Relaxed surfaces of Mg3Zn7F20 (Cmmm)

Miller indices refer to the conventional cell with roughly a = 6.6 Å, b = 6.6 Å, c = 15.5 Å. A slab's termination, or an adsorbate's site, needn't be the most stable one. Unless it was free, the lattice is the bulk crystal's, which may come from another functional.

A (100) slab (80 F, 12 Mg and 28 Zn atoms), relaxed in r2SCAN:
120
Lattice="6.6159 0 0 0 15.5344 0 0 0 26.8441" pbc="T T F"
F 0 3.048 7.134
F 0 6.208 7.072
F 0 9.327 7.072
F 0 12.486 7.134
F 0 0 7.179
Zn 0 4.637 8.189
Zn 0 7.767 8.204
Zn 0 10.897 8.189
Mg 0 1.529 8.3
F 2.079 4.639 8.348
F 4.537 4.639 8.348
F 2.079 7.767 8.341
F 4.537 7.767 8.341
F 2.079 10.895 8.348
F 4.537 10.895 8.348
Mg 0 14.005 8.3
F 2.06 1.517 8.385
F 4.556 1.517 8.385
F 2.06 14.017 8.385
F 4.556 14.017 8.385
Mg 3.308 0 8.634
Zn 3.308 3.077 8.612
Zn 3.308 6.203 8.6
Zn 3.308 9.331 8.6
Zn 3.308 12.457 8.612
F 0 6.193 9.648
F 0 9.341 9.648
F 0 0 9.722
F 0 3.043 9.685
F 0 12.491 9.685
F 3.308 0 10.554
F 3.308 3.042 10.569
F 3.308 6.196 10.555
F 3.308 9.339 10.555
F 3.308 12.492 10.569
Zn 0 6.198 11.622
Zn 0 9.336 11.622
Mg 0 0 11.689
Zn 0 3.061 11.654
F 1.312 4.633 11.747
F 5.304 4.633 11.747
F 1.31 7.767 11.727
F 5.305 7.767 11.727
F 1.312 10.902 11.747
F 5.304 10.902 11.747
Zn 0 12.473 11.654
F 1.325 1.497 11.758
F 5.291 1.497 11.758
F 1.325 14.038 11.758
F 5.291 14.038 11.758
Mg 3.308 1.522 11.877
Zn 3.308 4.633 11.907
Zn 3.308 7.767 11.897
Zn 3.308 10.901 11.907
Mg 3.308 14.012 11.877
F 3.308 0 13.142
F 3.308 3.042 13.148
F 3.308 12.492 13.148
F 3.308 6.204 13.172
F 3.308 9.33 13.172
F 0 0 13.702
F 0 3.042 13.696
F 0 6.204 13.673
F 0 9.33 13.673
F 0 12.492 13.696
Zn 0 4.633 14.937
Zn 0 7.767 14.947
Zn 0 10.901 14.937
Mg 0 1.522 14.967
Mg 0 14.012 14.967
F 1.983 1.497 15.086
F 4.633 1.497 15.086
F 1.996 4.633 15.097
F 4.62 4.633 15.097
F 1.998 7.767 15.117
F 4.618 7.767 15.117
F 1.996 10.902 15.097
F 4.62 10.902 15.097
F 1.983 14.038 15.086
F 4.633 14.038 15.086
Mg 3.308 0 15.155
Zn 3.308 3.061 15.19
Zn 3.308 6.198 15.222
Zn 3.308 9.336 15.222
Zn 3.308 12.473 15.19
F 0 0 16.29
F 0 3.042 16.275
F 0 6.196 16.289
F 0 9.339 16.289
F 0 12.492 16.275
F 3.308 0 17.122
F 3.308 3.043 17.159
F 3.308 6.193 17.196
F 3.308 9.341 17.196
F 3.308 12.491 17.159
Mg 0 0 18.21
Zn 0 3.077 18.232
Zn 0 6.203 18.244
Zn 0 9.331 18.244
Zn 0 12.457 18.232
F 1.248 1.517 18.459
Mg 3.308 1.529 18.544
F 5.368 1.517 18.459
F 1.229 4.639 18.496
F 5.387 4.639 18.496
F 1.229 7.767 18.503
F 5.387 7.767 18.503
F 1.229 10.895 18.496
F 5.387 10.895 18.496
F 1.248 14.017 18.459
Mg 3.308 14.005 18.544
F 5.368 14.017 18.459
Zn 3.308 7.767 18.64
Zn 3.308 4.637 18.656
Zn 3.308 10.897 18.656
F 3.308 0 19.665
F 3.308 3.048 19.71
F 3.308 12.486 19.71
F 3.308 6.208 19.772
F 3.308 9.327 19.772

A (010) slab (80 F, 12 Mg and 28 Zn atoms), relaxed in r2SCAN:
120
Lattice="6.6108 0 0 0 15.5344 0 0 0 26.8775" pbc="T T F"
F 0 4.641 7.101
F 0 7.767 7.094
F 0 10.894 7.101
F 0 1.504 7.16
F 0 14.03 7.16
Zn 0 3.08 8.239
Zn 0 6.204 8.222
Zn 0 9.33 8.222
Zn 0 12.454 8.239
Mg 0 0 8.344
F 2.065 0 8.402
F 4.546 0 8.402
F 2.083 3.063 8.383
F 4.528 3.063 8.383
F 2.078 6.202 8.358
F 4.533 6.202 8.358
F 2.078 9.333 8.358
F 4.533 9.333 8.358
F 2.083 12.471 8.383
F 4.528 12.471 8.383
Mg 3.305 1.528 8.64
Zn 3.305 4.636 8.615
Zn 3.305 7.767 8.612
Zn 3.305 10.899 8.615
Mg 3.305 14.007 8.64
F 0 1.502 9.736
F 0 4.638 9.679
F 0 7.767 9.671
F 0 10.897 9.679
F 0 14.033 9.736
F 3.305 1.499 10.556
F 3.305 4.633 10.573
F 3.305 7.767 10.568
F 3.305 10.901 10.573
F 3.305 14.035 10.556
Zn 0 4.627 11.649
Zn 0 7.767 11.644
Zn 0 10.908 11.649
Mg 0 1.518 11.693
Mg 0 14.016 11.693
F 1.31 0 11.77
F 5.301 0 11.77
F 1.3 3.042 11.765
F 5.311 3.042 11.765
F 1.309 6.198 11.755
F 5.302 6.198 11.755
F 1.309 9.336 11.755
F 5.302 9.336 11.755
F 1.3 12.493 11.765
F 5.311 12.493 11.765
Mg 3.305 0 11.882
Zn 3.305 3.071 11.912
Zn 3.305 6.202 11.916
Zn 3.305 9.332 11.916
Zn 3.305 12.464 11.912
F 3.305 1.499 13.175
F 3.305 4.633 13.185
F 3.305 7.767 13.186
F 3.305 10.901 13.185
F 3.305 14.036 13.175
F 0 1.499 13.702
F 0 4.633 13.693
F 0 7.767 13.692
F 0 10.901 13.693
F 0 14.036 13.702
Mg 0 0 14.995
Zn 0 3.071 14.965
Zn 0 6.202 14.962
Zn 0 9.332 14.962
Zn 0 12.464 14.965
F 1.995 0 15.107
F 4.616 0 15.107
F 2.006 3.042 15.113
F 4.605 3.042 15.113
F 1.996 6.198 15.123
F 4.615 6.198 15.123
F 1.996 9.336 15.123
F 4.615 9.336 15.123
F 2.006 12.493 15.113
F 4.605 12.493 15.113
Mg 3.305 1.518 15.185
Zn 3.305 4.627 15.229
Zn 3.305 7.767 15.233
Zn 3.305 10.908 15.229
Mg 3.305 14.016 15.185
F 0 1.499 16.321
F 0 4.633 16.304
F 0 7.767 16.31
F 0 10.901 16.304
F 0 14.035 16.321
F 3.305 1.502 17.142
F 3.305 14.033 17.142
F 3.305 4.638 17.199
F 3.305 7.767 17.207
F 3.305 10.897 17.199
Mg 0 1.528 18.237
Mg 0 14.007 18.237
Zn 0 4.636 18.262
Zn 0 7.767 18.265
Zn 0 10.899 18.262
F 1.24 0 18.475
Mg 3.305 0 18.534
F 5.371 0 18.475
F 1.222 3.063 18.495
F 5.388 3.063 18.495
F 1.228 6.202 18.52
F 5.383 6.202 18.52
F 1.228 9.333 18.52
F 5.383 9.333 18.52
F 1.222 12.471 18.495
F 5.388 12.471 18.495
Zn 3.305 3.08 18.639
Zn 3.305 12.454 18.639
Zn 3.305 6.204 18.655
Zn 3.305 9.33 18.655
F 3.305 1.504 19.717
F 3.305 14.03 19.717
F 3.305 4.641 19.776
F 3.305 7.767 19.783
F 3.305 10.894 19.776

A (110) slab (60 F, 9 Mg and 21 Zn atoms), relaxed in r2SCAN with the first 30 atoms held:
90
Lattice="4.6764 0 0 0 15.5344 0 0 0 27.864" pbc="T T F"
F 1.415 0 11.836
F 1.424 3.036 11.845
F 1.417 6.194 11.839
F 1.417 9.34 11.839
F 1.424 12.499 11.845
Mg 2.336 1.514 12.759
Zn 2.336 4.621 12.759
Zn 2.336 7.767 12.759
Zn 2.336 10.914 12.759
Mg 2.336 14.021 12.759
F 3.258 0 13.681
F 3.249 3.036 13.672
F 3.256 6.194 13.679
F 3.256 9.34 13.679
F 3.249 12.499 13.672
F 0.928 1.495 14.166
F 0.918 4.625 14.176
F 0.918 7.767 14.176
F 0.918 10.91 14.176
F 0.928 14.039 14.166
Mg 4.673 0 15.097
Zn 4.673 3.056 15.097
Zn 4.673 6.196 15.097
Zn 4.673 9.338 15.097
Zn 4.673 12.479 15.097
F 3.741 1.495 16.028
F 3.752 4.625 16.017
F 3.751 7.767 16.017
F 3.752 10.91 16.017
F 3.741 14.039 16.028
F 1.72 6.209 7.04
F 1.72 9.325 7.04
F 1.737 0 7.117
F 1.717 3.062 7.097
F 1.717 12.472 7.097
Zn 2.277 4.64 8.02
Zn 2.294 7.767 8.023
Zn 2.277 10.894 8.02
Mg 2.3 1.528 8.106
Mg 2.3 14.006 8.106
F 3.372 3.047 8.924
F 3.376 6.193 8.888
F 3.376 9.341 8.888
F 3.372 12.488 8.924
F 3.371 0 8.963
F 0.969 1.499 9.523
F 0.976 4.636 9.529
F 0.972 7.767 9.514
F 0.976 10.899 9.529
F 0.969 14.036 9.523
Mg 0.011 0 10.432
Zn 0.003 3.071 10.422
Zn 0.002 6.201 10.404
Zn 0.002 9.333 10.404
Zn 0.003 12.464 10.422
F 3.739 1.5 11.343
F 3.747 4.637 11.327
F 3.742 7.767 11.313
F 3.747 10.898 11.327
F 3.739 14.034 11.343
F 1.405 0 16.522
F 1.414 3.046 16.531
F 1.402 6.198 16.538
F 1.402 9.336 16.538
F 1.414 12.489 16.531
Mg 2.339 1.524 17.428
Zn 2.334 4.629 17.445
Zn 2.338 7.767 17.449
Zn 2.334 10.905 17.445
Mg 2.339 14.01 17.428
F 3.281 0 18.327
F 3.289 3.043 18.317
F 3.305 6.198 18.335
F 3.305 9.336 18.335
F 3.289 12.491 18.317
F 1.027 1.507 18.892
F 1.027 14.028 18.892
F 1.028 4.631 18.953
F 1.035 7.767 18.962
F 1.028 10.903 18.953
Mg 4.638 0 19.722
Zn 4.611 3.082 19.812
Zn 4.623 6.206 19.828
Zn 4.623 9.329 19.828
Zn 4.611 12.452 19.812
F 4.068 1.514 20.759
F 4.043 4.647 20.798
F 4.057 7.767 20.812
F 4.043 10.887 20.798
F 4.068 14.021 20.759

A (111) slab (60 F, 9 Mg and 21 Zn atoms), relaxed in r2SCAN with the first 40 atoms held:
90
Lattice="4.6764 0 0 0.0036 16.223 0 0 0 28.5867" pbc="T T F"
F 1.417 5.522 11.626
F 3.755 7.172 11.603
F 0.931 13.711 11.638
F 3.262 15.283 11.604
Zn 2.336 3.751 12.053
Zn 4.676 11.949 12.079
F 0.928 0.352 12.5
F 3.249 1.969 12.471
F 1.417 8.535 12.533
F 3.755 10.181 12.508
Zn 2.336 6.764 12.96
Mg 4.676 14.875 12.96
F 0.918 3.346 13.412
F 3.256 4.992 13.388
F 1.424 11.558 13.449
F 3.745 13.175 13.42
Zn 4.673 1.578 13.841
Zn 2.336 9.776 13.867
F 0.918 6.355 14.318
F 3.256 8.005 14.295
F 1.415 14.467 14.316
F 3.745 16.039 14.283
Zn 4.673 4.585 14.746
Mg 2.336 12.752 14.763
F 1.42 1.148 15.199
F 3.752 2.815 15.175
F 0.918 9.364 15.224
F 3.249 11.031 15.199
Mg 2.336 15.651 15.635
Zn 4.673 7.594 15.652
F 1.413 4.174 16.104
F 3.751 5.824 16.081
F 0.928 12.363 16.116
F 3.258 13.935 16.082
Zn 2.333 2.403 16.531
Zn 4.673 10.601 16.557
F 3.246 0.621 16.949
F 1.413 7.187 17.011
F 3.752 8.833 16.986
F 0.928 15.227 16.978
F 0.547 15.009 7.136
F 3.592 11.842 7.798
Zn 4.561 13.397 7.834
F 0.628 1.753 7.943
F 1.669 9.734 8.002
Mg 0.045 0.057 8.55
F 3.413 6.632 8.734
Zn 2.423 8.17 8.716
F 0.803 4.694 8.905
F 1.393 12.942 8.993
F 3.574 14.707 8.975
Zn 2.365 11.135 9.244
Zn 0.103 2.971 9.339
F 3.642 1.22 9.75
F 3.424 9.498 9.828
F 0.958 7.701 9.909
F 1.364 15.815 9.89
Zn 4.636 5.912 10.176
Mg 2.317 14.096 10.34
F 3.669 4.124 10.613
F 3.319 12.409 10.629
F 1.006 10.75 10.738
F 1.38 2.461 10.775
Mg 2.341 0.788 11.172
Zn 0.039 8.955 11.209
Zn 2.372 5.4 17.406
Mg 4.674 13.524 17.424
F 3.343 3.604 17.873
F 3.705 11.867 17.853
F 0.99 1.968 17.995
F 1.327 10.243 17.995
Zn 4.654 0.245 18.261
Zn 2.305 8.444 18.446
F 3.293 6.647 18.707
F 3.68 14.693 18.708
F 1.083 4.853 18.79
F 1.31 13.075 18.845
Mg 2.418 11.382 19.213
Zn 0.015 3.22 19.385
F 3.698 1.436 19.635
F 3.126 9.687 19.683
F 1.222 15.817 19.669
Zn 0.085 6.187 19.898
F 1.074 7.725 19.88
Mg 2.389 14.249 20.073
F 4.009 4.626 20.623
F 2.967 12.549 20.631
Zn 2.206 0.927 20.789
F 1.231 2.479 20.83
F 2.899 15.54 21.47
